Relaxed point defects in HgCd2S3 (Cc)

Each is one defect in a periodic cell, named by the atoms that it adds and removes. Nearby atoms may have rearranged, and its site needn't be the most stable one. Unless it was free, the lattice is the bulk crystal's, which may come from another functional.

Li in place of one Hg atom (Cd16Hg7LiS24, charge +1), loosely relaxed in HSE06:
48
Lattice="5.9931 -6.2182 -6.7756 5.9931 6.2182 -6.7756 8.3714 -6.2182 6.7745" pbc="T T T"
Hg 10.864 -0.93 -9.506
S 9.638 -3.11 -9.276
S 13.29 -1.038 -9.258
S 9.537 1.101 -9.255
Hg 13.225 -5.172 -6.731
Cd 9.572 -3.134 -6.679
Cd 13.229 -1.003 -6.696
Hg 9.593 1.13 -6.607
Li 6.157 -4.81 -6.524
S 15.651 -5.231 -5.962
S 12.005 -3.084 -5.979
S 8.379 -1.013 -5.99
S 8.362 -5.144 -5.901
S 8.384 3.224 -5.915
S 12.042 1.065 -5.836
Cd 15.833 -8.887 -3.557
Cd 11.948 -3.192 -3.454
Hg 8.147 -1.104 -3.461
Hg 11.846 -7.33 -3.42
Cd 15.561 -5.325 -3.443
Cd 8.399 -5.136 -3.411
Cd 4.745 -3.061 -3.407
Cd 4.808 1.039 -3.424
Cd 8.378 3.053 -3.384
Cd 11.845 0.912 -3.314
S 14.338 -3.294 -2.652
S 10.623 -1.183 -2.726
S 10.751 -9.407 -2.491
S 14.295 -7.307 -2.521
S 10.769 -5.219 -2.522
S 7.109 -3.176 -2.49
S 3.59 -0.977 -2.514
S 7.163 1.032 -2.533
Cd 10.751 -1.012 -0.261
Cd 14.443 -3.047 -0.164
S 13.355 -0.66 -0.157
Cd 14.329 -7.203 0.032
Hg 10.851 -5.228 0.02
Cd 7.22 -3.09 0.038
Cd 3.606 -0.92 0.025
Cd 10.826 -9.311 0.059
S 13.24 -5.039 0.834
S 9.663 -3.058 0.799
S 6.008 -1.038 0.837
S 13.183 -9.251 0.879
S 9.607 -7.236 0.933
Hg 9.581 -7.424 3.461
S 7.973 -5.858 4.896

Li in place of one Hg atom (Cd16Hg7LiS24, atomic moments summing to 0.7 μB), relaxed in HSE06:
48
Lattice="5.9931 -6.2182 -6.7756 5.9931 6.2182 -6.7756 8.3714 -6.2182 6.7745" pbc="T T T"
Hg 10.768 -1.018 -10.214
Cd 14.381 -3.083 -10.146
S 9.601 -3.1 -9.304
S 13.193 -1.013 -9.303
S 9.609 1.065 -9.299
Cd 9.56 -3.142 -6.754
Cd 13.188 -1.021 -6.768
Li 6.03 -5.156 -6.742
Hg 13.177 -5.166 -6.741
Cd 5.966 -1.083 -6.741
Hg 9.577 1.067 -6.736
Cd 5.96 3.193 -6.739
S 8.315 -5.166 -5.96
S 15.589 -5.165 -5.904
S 11.974 -3.078 -5.91
S 8.396 -1.032 -5.919
S 12 1.046 -5.893
S 8.386 3.152 -5.912
Cd 8.376 -5.176 -3.455
Cd 4.801 -3.102 -3.457
Hg 11.979 -7.249 -3.357
Cd 15.574 -5.152 -3.357
Cd 11.992 -3.087 -3.362
Hg 8.395 -1.04 -3.358
Cd 4.781 1.046 -3.392
Cd 15.551 -9.358 -3.347
Cd 12.024 1.043 -3.337
S 10.782 -9.329 -2.515
S 14.395 -7.238 -2.525
S 10.773 -5.159 -2.542
S 7.188 -3.12 -2.528
S 14.384 -3.086 -2.523
S 3.62 -1.041 -2.547
S 10.793 -1.021 -2.505
S 7.19 1.057 -2.534
Cd 10.86 -9.328 0.045
Hg 10.776 -5.174 0.024
Cd 7.188 -3.102 0.009
Cd 3.555 -0.965 0.002
Cd 10.833 -1.023 0.069
S 13.24 -9.415 0.815
S 13.202 -5.168 0.841
S 5.977 -1.035 0.846
S 13.22 -0.929 0.821
S 9.597 -7.27 0.864
S 9.583 -3.084 0.874
Hg 9.538 -7.144 3.442
S 8.374 -5.143 4.355
